Relaxed structures: P6/mmm BaAg5(11-21) on P6/mmm SrAg5(11-21)

1 cell of BaAg5(11-21) on 1 of SrAg5(11-21), with [2-1-1-3] along [1-213]; the film is strained by −0.5% and −2.2% in the plane and +1.6% along its normal. The learned potential PET-MAD placed the film on the substrate, for up to three pairs of terminations. DFT then relaxed up to 6 Å on each side of the interface, with the rest of the substrate held and the rest of the film rigid, and the same atoms of each slab alone.

The interface (50 Ag, 5 Ba and 5 Sr atoms), relaxed in r2SCAN+rVV10:
60
Lattice="7.2896 0 0 -0.6115 7.264 0 0 0 36" pbc="T T F"
Ag 0.46 6.276 6.512
Ag 3.197 0.409 7.417
Ag 0.651 1.592 7.406
Ag 6.536 4.04 7.415
Sr 2.824 4.104 7.442
Ag 5.145 6.479 7.407
Ag 5.384 1.748 8.573
Ag 2.873 1.853 9.813
Ag 0.322 3.024 9.806
Ag 5.075 4.246 9.814
Sr 0.039 6.669 9.798
Ag 3.69 6.688 9.807
Ag 2.531 4.372 10.997
Ag 1.419 2.046 12.196
Sr 5.064 2.046 12.196
Ag 0 4.468 12.196
Ag 4.758 5.678 12.196
Ag 2.226 6.889 12.196
Ag -0.318 6.994 13.404
Ag 2.516 1.046 14.594
Ag -0.019 2.275 14.599
Sr 2.205 4.677 14.57
Ag 5.846 4.67 14.594
Ag 4.412 7.093 14.599
Ag 4.714 2.369 15.8
Sr 7.257 0.032 16.959
Ag 3.572 0.051 17.024
Ag 2.13 2.468 16.984
Ag 6.927 3.702 17.024
Ag 4.399 4.936 16.985
Ag 1.867 4.987 18.209
Ag 2.103 0.243 19.418
Ba 4.393 2.667 19.423
Ag 6.615 5.152 19.418
Ag 0.729 2.683 19.466
Ag 4.068 6.315 19.467
Ag 6.901 0.361 20.67
Ag 4.391 0.453 21.938
Ag 1.843 1.646 21.938
Ag 6.6 2.855 21.938
Ba 1.559 5.274 21.903
Ag 5.197 5.295 21.939
Ag 4.088 2.949 23.17
Ag 2.982 0.615 24.421
Ba 6.626 0.614 24.42
Ag 1.569 3.042 24.42
Ag 6.319 4.248 24.421
Ag 3.783 5.451 24.42
Ag 1.285 5.523 25.674
Ag 1.531 0.74 26.876
Ag 0.143 3.227 26.905
Ba 3.788 3.221 26.89
Ag 6.076 5.683 26.879
Ag 3.479 6.856 26.902
Ag 6.329 0.886 28.137
Ag 1.304 2.194 29.28
Ag 4.606 5.784 29.28
Ag 3.858 1.12 29.382
Ag 5.89 3.333 29.38
Ba 1.012 5.774 29.55

The strained slab of P6/mmm BaAg5(11-21) alone (25 Ag and 5 Ba atoms), relaxed in r2SCAN+rVV10:
30
Lattice="7.2896 0 0 -0.6115 7.264 0 0 0 25.6" pbc="T T F"
Ag 1.889 4.977 7.291
Ba 4.438 2.634 7.833
Ag 2.142 0.272 8.239
Ag 6.599 5.121 8.238
Ag 0.774 2.704 8.314
Ag 4.061 6.278 8.314
Ag 6.9 0.37 9.426
Ba 1.568 5.271 10.607
Ag 4.395 0.562 10.663
Ag 1.821 1.65 10.731
Ag 6.499 2.85 10.664
Ag 5.199 5.324 10.731
Ag 4.04 2.999 11.943
Ag 2.955 0.645 13.173
Ba 6.6 0.644 13.172
Ag 1.543 3.072 13.172
Ag 6.292 4.278 13.173
Ag 3.756 5.481 13.172
Ag 1.258 5.553 14.426
Ag 1.505 0.77 15.628
Ba 3.762 3.251 15.642
Ag 6.05 5.713 15.631
Ag 0.116 3.257 15.657
Ag 3.453 6.886 15.654
Ag 6.303 0.916 16.889
Ag 1.278 2.223 18.032
Ag 4.579 5.814 18.032
Ag 3.832 1.15 18.134
Ag 5.864 3.362 18.132
Ba 0.985 5.804 18.302

The interface (50 Ag, 5 Ba and 5 Sr atoms), relaxed in r2SCAN+rVV10:
60
Lattice="7.2896 0 0 -0.6115 7.264 0 0 0 35.84" pbc="T T F"
Ag 0.762 3.921 6.505
Ag 2.831 6.175 6.504
Ag 2.122 1.526 6.556
Sr 5.647 1.509 6.604
Ag 5.332 5.024 6.556
Ag 0.314 6.411 7.671
Ag 3.176 0.422 8.886
Ag 0.634 1.624 8.93
Sr 2.864 4.07 8.923
Ag 6.523 4.063 8.887
Ag 5.114 6.496 8.931
Ag 5.368 1.765 10.095
Ag 2.838 1.859 11.299
Ag 0.306 3.07 11.299
Ag 5.064 4.28 11.299
Sr 0 6.702 11.299
Ag 3.645 6.702 11.299
Ag 2.513 4.39 12.506
Ag 1.39 2.07 13.695
Sr 5.032 2.074 13.688
Ag -0.047 4.493 13.698
Ag 4.73 5.704 13.696
Ag 2.195 6.931 13.698
Ag -0.365 7.035 14.902
Ag 2.47 1.101 16.123
Ag -0.056 2.333 16.089
Sr 2.184 4.692 16.081
Ag 5.784 4.706 16.122
Ag 4.347 7.12 16.092
Ag 4.699 2.379 17.312
Ba 7.214 0.069 18.535
Ag 2.167 2.543 18.535
Ag 4.325 4.889 18.535
Ag 3.56 0.072 18.57
Ag 6.902 3.707 18.569
Ag 1.826 5.019 19.776
Ag 2.135 0.247 21.032
Ag 0.739 2.683 21.037
Ba 4.383 2.668 21.028
Ag 6.607 5.113 21.029
Ag 4.062 6.297 21.038
Ag 6.915 0.339 22.279
Ag 4.404 0.425 23.52
Ag 1.863 1.631 23.522
Ag 6.617 2.835 23.52
Ba 1.559 5.261 23.52
Ag 5.204 5.263 23.521
Ag 4.11 2.915 24.758
Ag 2.961 0.603 25.98
Ba 6.594 0.632 26.01
Ag 1.627 3.06 25.997
Ag 6.319 4.256 25.978
Ag 3.76 5.383 25.995
Ag 1.274 5.523 27.253
Ag 0.102 3.205 28.393
Ag 3.484 6.884 28.393
Ag 1.518 0.743 28.459
Ag 6.059 5.68 28.458
Ba 3.721 3.269 28.779
Ag 6.228 0.966 29.396

The strained slab of P6/mmm BaAg5(11-21) alone (25 Ag and 5 Ba atoms), relaxed in r2SCAN+rVV10:
30
Lattice="7.2896 0 0 -0.6115 7.264 0 0 0 25.6" pbc="T T F"
Ba 7.131 0.133 7.235
Ag 2.221 2.551 7.44
Ag 4.31 4.823 7.441
Ag 3.542 0.106 7.591
Ag 6.857 3.712 7.59
Ag 1.827 5.009 8.702
Ag 2.035 0.216 9.936
Ba 4.348 2.691 9.927
Ag 6.62 5.204 9.936
Ag 0.711 2.689 9.951
Ag 4.046 6.316 9.951
Ag 6.846 0.396 11.174
Ag 4.367 0.453 12.428
Ag 1.826 1.659 12.43
Ag 6.58 2.862 12.428
Ba 1.522 5.289 12.428
Ag 5.168 5.29 12.429
Ag 4.073 2.942 13.665
Ag 2.924 0.631 14.887
Ba 6.557 0.66 14.918
Ag 1.59 3.087 14.905
Ag 6.282 4.284 14.886
Ag 3.724 5.411 14.903
Ag 1.237 5.551 16.16
Ag 0.066 3.233 17.301
Ag 3.447 6.912 17.301
Ag 1.481 0.77 17.366
Ag 6.023 5.708 17.366
Ba 3.684 3.296 17.687
Ag 6.191 0.994 18.304

The interface (50 Ag, 5 Ba and 5 Sr atoms), relaxed in r2SCAN+rVV10:
60
Lattice="7.2896 0 0 -0.6115 7.264 0 0 0 35.84" pbc="T T F"
Ag 2.122 1.526 6.838
Ag 0.762 3.921 6.786
Ag 5.332 5.024 6.838
Ag 2.831 6.175 6.786
Sr 5.647 1.509 6.885
Ag 0.314 6.411 7.952
Ag 3.176 0.422 9.168
Ag 0.634 1.624 9.211
Sr 2.864 4.07 9.205
Ag 6.523 4.063 9.168
Ag 5.114 6.496 9.212
Ag 5.368 1.765 10.377
Ag 2.838 1.859 11.581
Ag 0.306 3.07 11.581
Ag 5.064 4.28 11.581
Sr 0 6.702 11.581
Ag 3.645 6.702 11.581
Ag 2.494 4.409 12.679
Sr 5.189 1.933 13.942
Ag 1.321 2.02 13.954
Ag -0.04 4.519 14.013
Ag 4.777 5.778 13.953
Ag 2.172 6.926 14.011
Ag -0.406 7.074 15.293
Sr 2.631 4.283 15.829
Ag 2.341 1.022 16.49
Ag -0.029 2.506 16.464
Ag 5.854 4.845 16.492
Ag 4.179 7.084 16.461
Ag 4.588 2.481 17.443
Ag 1.138 5.648 17.946
Ag 1.912 2.885 18.731
Ag 3.958 5.112 18.731
Ag 3.32 0.386 19.031
Ba 6.854 0.395 19.036
Ag 6.565 3.917 19.033
Ag 4.273 2.766 20.29
Ag 2.044 1.477 21.44
Ba 1.766 5.069 21.384
Ag 5.37 5.094 21.441
Ag 4.582 0.252 21.526
Ag 6.803 2.668 21.528
Ag 7.123 0.145 22.704
Ag 2.341 0.06 23.96
Ag 0.93 2.487 23.961
Ba 4.572 2.489 23.96
Ag 6.804 4.917 23.96
Ag 4.268 6.121 23.961
Ag 2.011 4.841 25.214
Ag 2.379 2.365 26.419
Ag -0.181 3.511 26.445
Ag 4.513 4.686 26.416
Ba -0.493 7.143 26.43
Ag 3.155 7.14 26.442
Ag 4.868 2.215 27.677
Ag 2.604 0.909 28.82
Ag 5.981 4.582 28.82
Ag 0.053 1.983 28.92
Ag 4.697 7.036 28.922
Ba 2.284 4.59 29.09
